Relaxed point defects in BBe2 (Fm-3m)

Each is one defect in a periodic cell, named by the atoms that it adds and removes. Nearby atoms may have rearranged, and its site needn't be the most stable one. Unless it was free, the lattice is the bulk crystal's, which may come from another functional.

One interstitial H atom (B8Be16H), relaxed in r2SCAN with the lattice free:
25
Lattice="4.5672 0 -4.6012 -4.5672 -4.6012 0 -4.5672 0 -4.6012" pbc="T T T"
B -2.299 -2.311 -9.192
B -0.002 -0.01 -9.185
Be -3.428 -3.451 -8.052
Be -1.145 -1.152 -8.033
B -4.57 -2.317 -6.891
B -0.002 -2.304 -6.891
B -2.3 -0.01 -6.891
B 2.251 -0.01 -6.891
Be -5.712 -3.47 -5.75
Be -3.428 -3.451 -5.731
Be -1.126 -3.394 -5.674
Be -3.441 -1.163 -5.738
Be -1.145 -1.152 -5.75
Be 1.139 -1.171 -5.731
B -2.299 -2.311 -4.591
B -0.002 -0.01 -4.597
Be -5.694 -3.394 -3.507
Be -3.428 -1.171 -3.451
Be -1.126 -1.227 -3.507
Be -3.441 -3.458 -3.444
Be -1.145 -3.47 -3.432
Be 1.126 -1.163 -3.444
H -1.079 -0.01 -2.29
Be -3.441 -3.458 -1.136
Be -1.126 -1.227 -1.073
